Relaxed structures from a DFT study of gaseous MeCp; name: methylcyclopentadienyl radical

They can include metastable forms and fragments. An ion may have rearranged or come apart. Learned potentials proposed many of the starting structures.

The neutral form of the molecule with SMILES CC1=CC=C[CH]1 (6 C and 7 H atoms, doublet), relaxed in ωB97X-D3(BJ):
13
pbc="F F F"
C -1.933 -0.232 0.025
C -0.451 -0.076 -0.004
C 0.5 -1.016 -0.491
C 1.758 -0.466 -0.328
C 1.609 0.868 0.283
C 0.279 1.096 0.475
H -2.25 -1.199 -0.39
H -2.313 -0.152 1.059
H -2.421 0.574 -0.552
H 0.261 -1.993 -0.915
H 2.709 -0.929 -0.6
H 2.433 1.539 0.53
H -0.182 1.986 0.907

The cation of the molecule with SMILES CC1=CC=C[CH]1 (6 C and 7 H atoms, charge +1, triplet), relaxed in ωB97X-D3(BJ):
13
pbc="F F F"
C -1.803 -0.472 0.62
C -0.438 -0.123 0.172
C 0.422 -0.92 -0.657
C 1.633 -0.202 -0.88
C 1.544 1.033 -0.201
C 0.277 1.09 0.449
H -1.912 -1.555 0.774
H -2.086 0.073 1.531
H -2.521 -0.187 -0.175
H 0.184 -1.913 -1.046
H 2.482 -0.551 -1.473
H 2.311 1.81 -0.174
H -0.094 1.916 1.061

The anion of the molecule with SMILES CC1=CC=C[CH]1 (6 C and 7 H atoms, charge -1, singlet), relaxed in ωB97X-D3(BJ):
13
pbc="F F F"
C 1.96 0.077 0.089
C 0.452 0.018 0.036
C -0.358 -1.104 0.341
C -1.715 -0.744 0.13
C -1.747 0.602 -0.305
C -0.408 1.071 -0.362
H 2.315 1.119 0.004
H 2.444 -0.495 -0.728
H 2.362 -0.326 1.038
H 0.006 -2.081 0.682
H -2.584 -1.394 0.284
H -2.644 1.182 -0.548
H -0.084 2.076 -0.66

The neutral form of the molecule with SMILES CC1=CC=C[C]1 (6 C and 6 H atoms, triplet), relaxed in ωB97X-D3(BJ):
12
pbc="F F F"
C 1.972 0.036 0.174
C 0.488 -0.063 0.065
C -0.418 0.876 -0.308
C -1.761 0.291 -0.254
C -1.678 -1.039 0.162
C -0.321 -1.249 0.353
H 2.314 1.036 -0.1
H 2.305 -0.176 1.194
H 2.461 -0.688 -0.484
H -0.198 1.895 -0.6
H -2.675 0.818 -0.502
H -2.49 -1.737 0.3

The cation of the molecule with SMILES CC1=CC=C[C]1 (6 C and 6 H atoms, charge +1, quartet), relaxed in ωB97X-D3(BJ):
12
pbc="F F F"
C 1.862 -0.59 -0.309
C 0.455 -0.259 -0.025
C -0.226 0.982 -0.252
C -1.582 0.861 0.149
C -1.796 -0.445 0.64
C -0.552 -1.098 0.523
H 2.445 0.295 -0.556
H 2.309 -1.116 0.539
H 1.898 -1.286 -1.158
H 0.235 1.871 -0.666
H -2.329 1.642 0.091
H -2.719 -0.857 1.025

The anion of the molecule with SMILES CC1=CC=C[C]1 (6 C and 6 H atoms, charge -1, doublet), relaxed in ωB97X-D3(BJ):
12
pbc="F F F"
C 1.966 0.018 0.178
C 0.474 -0.135 0.089
C -0.455 0.861 -0.313
C -1.758 0.325 -0.267
C -1.673 -1.025 0.165
C -0.308 -1.259 0.369
H 2.257 1.041 -0.089
H 2.35 -0.176 1.189
H 2.502 -0.659 -0.501
H -0.186 1.874 -0.605
H -2.674 0.851 -0.518
H -2.495 -1.717 0.305
